Relaxed surfaces of Cu3O2 (R-3m)

Miller indices refer to the conventional cell with roughly a = 5.9 Å, c = 6.5 Å. A slab's termination, or an adsorbate's site, needn't be the most stable one. Unless it was free, the lattice is the bulk crystal's, which may come from another functional.

A (11-20) slab with H added as an adsorbate (18 Cu, 1 H and 12 O atoms, net moment 4.9 μB), relaxed in r2SCAN with the first 18 atoms held:
31
Lattice="3.3929 5.3908 0 -4.5789 5.3908 0 0 0 22.9043" pbc="T T F"
O -1.27 1.632 7.122
O 0.096 4.106 7.116
O -1.863 7.023 7.122
O -0.497 9.497 7.116
Cu 1.406 2.869 7.241
Cu 0.813 8.26 7.241
Cu -2.876 5.564 7.312
Cu 1.11 5.564 7.312
Cu -0.332 1.553 8.675
Cu -0.836 4.189 8.672
Cu -0.925 6.944 8.675
Cu -1.429 9.58 8.672
O 0.636 1.633 10.202
O -1.799 4.112 10.202
O 2.187 4.112 10.202
Cu -2.871 5.568 10.202
Cu 1.115 5.568 10.202
O 0.043 7.024 10.202
Cu -0.384 1.555 11.698
Cu -0.799 4.149 11.715
Cu -0.896 6.924 11.732
Cu -1.447 9.657 11.734
Cu 1.568 2.798 13.207
Cu 1.039 5.429 13.181
Cu -2.822 5.646 13.211
Cu 0.591 8.406 13.223
O 0.124 3.893 13.284
O 1.918 7.061 13.296
O -1.649 6.998 13.384
O -0.638 9.724 13.365
H -0.855 1.847 14.017

A (11-20) slab with S added as an adsorbate (18 Cu, 12 O and 1 S atoms, net moment 5.5 μB), relaxed in r2SCAN with the first 18 atoms held:
31
Lattice="3.3929 5.3908 0 -4.5789 5.3908 0 0 0 22.9043" pbc="T T F"
O -1.27 1.632 7.122
O 0.096 4.106 7.116
O -1.863 7.023 7.122
O -0.497 9.497 7.116
Cu 1.406 2.869 7.241
Cu 0.813 8.26 7.241
Cu -2.876 5.564 7.312
Cu 1.11 5.564 7.312
Cu -0.332 1.553 8.675
Cu -0.836 4.189 8.672
Cu -0.925 6.944 8.675
Cu -1.429 9.58 8.672
O 0.636 1.633 10.202
O -1.799 4.112 10.202
O 2.187 4.112 10.202
Cu -2.871 5.568 10.202
Cu 1.115 5.568 10.202
O 0.043 7.024 10.202
Cu -0.342 1.528 11.704
Cu -0.724 4.164 11.653
Cu -1.353 9.523 11.682
Cu -0.82 6.885 11.791
Cu 1.265 5.514 13.134
O 0.266 4.047 13.165
O -0.415 9.421 13.233
Cu 1.649 2.827 13.328
Cu -2.411 2.892 13.26
Cu -2.822 5.541 13.357
O -1.613 6.908 13.417
O -1.061 1.59 13.489
S 0.242 1.477 14.602

A (11-20) slab with S added as an adsorbate (18 Cu, 12 O and 1 S atoms, net moment 5.6 μB), relaxed in r2SCAN with the first 18 atoms held:
31
Lattice="3.3929 5.3908 0 -4.5789 5.3908 0 0 0 22.9043" pbc="T T F"
O -1.27 1.632 7.122
O 0.096 4.106 7.116
O -1.863 7.023 7.122
O -0.497 9.497 7.116
Cu 1.406 2.869 7.241
Cu 0.813 8.26 7.241
Cu -2.876 5.564 7.312
Cu 1.11 5.564 7.312
Cu -0.332 1.553 8.675
Cu -0.836 4.189 8.672
Cu -0.925 6.944 8.675
Cu -1.429 9.58 8.672
O 0.636 1.633 10.202
O -1.799 4.112 10.202
O 2.187 4.112 10.202
Cu -2.871 5.568 10.202
Cu 1.115 5.568 10.202
O 0.043 7.024 10.202
Cu -0.327 1.541 11.729
Cu -0.774 4.103 11.687
Cu -1.32 9.585 11.665
Cu -0.701 6.749 11.825
O 0.624 3.802 12.869
Cu 1.395 5.484 13.081
Cu 0.869 8.239 13.217
O -1.159 1.664 13.346
Cu -2.55 5.36 13.34
O -0.475 9.478 13.291
O -1.137 6.469 13.576
Cu -2.04 7.94 14.19
S 0.837 3.742 14.552

A (11-20) slab with O added as an adsorbate (18 Cu and 13 O atoms, net moment 4.6 μB), relaxed in r2SCAN with the first 18 atoms held:
31
Lattice="3.3929 5.3908 0 -4.5789 5.3908 0 0 0 22.9043" pbc="T T F"
O -1.27 1.632 7.122
O 0.096 4.106 7.116
O -1.863 7.023 7.122
O -0.497 9.497 7.116
Cu 1.406 2.869 7.241
Cu 0.813 8.26 7.241
Cu -2.876 5.564 7.312
Cu 1.11 5.564 7.312
Cu -0.332 1.553 8.675
Cu -0.836 4.189 8.672
Cu -0.925 6.944 8.675
Cu -1.429 9.58 8.672
O 0.636 1.633 10.202
O -1.799 4.112 10.202
O 2.187 4.112 10.202
Cu -2.871 5.568 10.202
Cu 1.115 5.568 10.202
O 0.043 7.024 10.202
Cu -0.522 1.692 11.626
Cu -0.654 4.169 11.665
Cu -1.447 9.711 11.72
Cu -0.863 6.769 11.76
O 0.823 1.485 12.885
Cu 1.125 5.664 13.004
O -1.601 1.919 13.089
O 0.486 4.02 13.133
Cu 0.41 8.389 13.233
Cu -2.652 8.236 13.316
Cu -2.825 5.409 13.449
O -1.468 6.742 13.501
O -0.9 9.602 13.484

A (11-20) slab with OH added as an adsorbate (18 Cu, 1 H and 13 O atoms, net moment 6.7 μB), relaxed in r2SCAN with the first 18 atoms held:
32
Lattice="3.3929 5.3908 0 -4.5789 5.3908 0 0 0 22.9043" pbc="T T F"
O -1.27 1.632 7.122
O 0.096 4.106 7.116
O -1.863 7.023 7.122
O -0.497 9.497 7.116
Cu 1.406 2.869 7.241
Cu 0.813 8.26 7.241
Cu -2.876 5.564 7.312
Cu 1.11 5.564 7.312
Cu -0.332 1.553 8.675
Cu -0.836 4.189 8.672
Cu -0.925 6.944 8.675
Cu -1.429 9.58 8.672
O 0.636 1.633 10.202
O -1.799 4.112 10.202
O 2.187 4.112 10.202
Cu -2.871 5.568 10.202
Cu 1.115 5.568 10.202
O 0.043 7.024 10.202
Cu -1.099 7.047 11.604
Cu -0.351 1.439 11.704
Cu -1.329 9.531 11.687
Cu -0.946 4.267 11.786
Cu -2.934 5.658 12.99
O -2.126 7.258 13.099
Cu 1.086 3.038 13.181
O -0.307 9.458 13.194
O -1.106 1.404 13.33
Cu -2.337 2.828 13.431
O -0.285 4.183 13.482
Cu 0.901 5.581 13.54
H -0.811 7.108 14.392
O 0.134 6.998 14.611

A (11-20) slab with O2H added as an adsorbate (18 Cu, 1 H and 14 O atoms, net moment 6.6 μB), relaxed in r2SCAN with the first 18 atoms held:
33
Lattice="3.3929 5.3908 0 -4.5789 5.3908 0 0 0 22.9043" pbc="T T F"
O -1.27 1.632 7.122
O 0.096 4.106 7.116
O -1.863 7.023 7.122
O -0.497 9.497 7.116
Cu 1.406 2.869 7.241
Cu 0.813 8.26 7.241
Cu -2.876 5.564 7.312
Cu 1.11 5.564 7.312
Cu -0.332 1.553 8.675
Cu -0.836 4.189 8.672
Cu -0.925 6.944 8.675
Cu -1.429 9.58 8.672
O 0.636 1.633 10.202
O -1.799 4.112 10.202
O 2.187 4.112 10.202
Cu -2.871 5.568 10.202
Cu 1.115 5.568 10.202
O 0.043 7.024 10.202
Cu -1.293 9.512 11.641
Cu -0.791 4.259 11.683
Cu -0.944 6.991 11.728
Cu -0.212 1.48 11.794
Cu -2.759 5.541 13.02
O -0.222 9.348 13.117
Cu -2.273 2.736 13.159
O 0.006 4.228 13.281
O -1.895 7.077 13.28
Cu 1.312 2.904 13.371
O -0.953 1.534 13.453
Cu 1.287 5.525 13.486
H -0.897 9.38 14.56
O 1.844 4.162 14.85
O -1.459 9.558 15.372

A (11-20) slab with O2H added as an adsorbate (18 Cu, 1 H and 14 O atoms, net moment 4.9 μB), relaxed in r2SCAN with the first 18 atoms held:
33
Lattice="3.3929 5.3908 0 -4.5789 5.3908 0 0 0 22.9043" pbc="T T F"
O -1.27 1.632 7.122
O 0.096 4.106 7.116
O -1.863 7.023 7.122
O -0.497 9.497 7.116
Cu 1.406 2.869 7.241
Cu 0.813 8.26 7.241
Cu -2.876 5.564 7.312
Cu 1.11 5.564 7.312
Cu -0.332 1.553 8.675
Cu -0.836 4.189 8.672
Cu -0.925 6.944 8.675
Cu -1.429 9.58 8.672
O 0.636 1.633 10.202
O -1.799 4.112 10.202
O 2.187 4.112 10.202
Cu -2.871 5.568 10.202
Cu 1.115 5.568 10.202
O 0.043 7.024 10.202
Cu -0.321 1.542 11.726
Cu -0.827 4.173 11.721
Cu -0.922 6.946 11.726
Cu -1.401 9.562 11.716
Cu -2.89 5.585 13.059
Cu 1.411 2.855 13.196
Cu 1.134 5.507 13.246
O -1.207 1.578 13.286
O 0.072 4.061 13.29
O -1.835 7.013 13.312
O -0.454 9.496 13.255
Cu -2.451 2.921 13.363
H -0.821 6.513 14.595
O 0.08 6.426 15.017
O 0.457 7.749 15.118

A (11-20) slab with O2H added as an adsorbate (18 Cu, 1 H and 14 O atoms, net moment 4.8 μB), relaxed in r2SCAN with the first 18 atoms held:
33
Lattice="3.3929 5.3908 0 -4.5789 5.3908 0 0 0 22.9043" pbc="T T F"
O -1.27 1.632 7.122
O 0.096 4.106 7.116
O -1.863 7.023 7.122
O -0.497 9.497 7.116
Cu 1.406 2.869 7.241
Cu 0.813 8.26 7.241
Cu -2.876 5.564 7.312
Cu 1.11 5.564 7.312
Cu -0.332 1.553 8.675
Cu -0.836 4.189 8.672
Cu -0.925 6.944 8.675
Cu -1.429 9.58 8.672
O 0.636 1.633 10.202
O -1.799 4.112 10.202
O 2.187 4.112 10.202
Cu -2.871 5.568 10.202
Cu 1.115 5.568 10.202
O 0.043 7.024 10.202
Cu -0.443 1.519 11.644
Cu -1.043 6.937 11.643
Cu -1.364 9.672 11.69
Cu -0.909 4.125 11.768
O -2.183 6.95 13.04
Cu 1.171 2.853 13.112
Cu 0.953 5.467 13.159
O 2.014 6.889 13.19
Cu 0.68 8.133 13.161
O -0.392 9.594 13.197
O -0.139 4.069 13.433
Cu -2.705 5.511 13.997
H -1.134 3.486 14.759
O -2.017 3.281 15.17
O -2.495 4.547 15.528

A (11-20) slab (12 Cu and 8 O atoms, net moment 3.8 μB), relaxed in r2SCAN with the first 10 atoms held:
20
Lattice="3.9859 0 0 -0.593 5.3908 0 0 0 24.365" pbc="T T F"
Cu -0.148 1.348 9.991
Cu -0.445 4.043 9.991
Cu 1.993 0 11.452
O 0.912 1.449 11.452
O 2.481 3.942 11.452
Cu -0.148 1.348 12.913
Cu -0.445 4.043 12.913
O 2.777 1.246 14.374
Cu 1.696 2.695 14.374
O 0.616 4.145 14.374
Cu 0.98 0.611 7.957
Cu 2.413 4.779 7.957
O 2.943 1.333 8.314
O 0.45 4.058 8.314
Cu 1.696 2.695 8.553
Cu -0.142 1.345 15.838
Cu 3.535 4.046 15.838
Cu 1.993 0 17.213
O 0.876 1.333 17.26
O 2.517 4.058 17.26
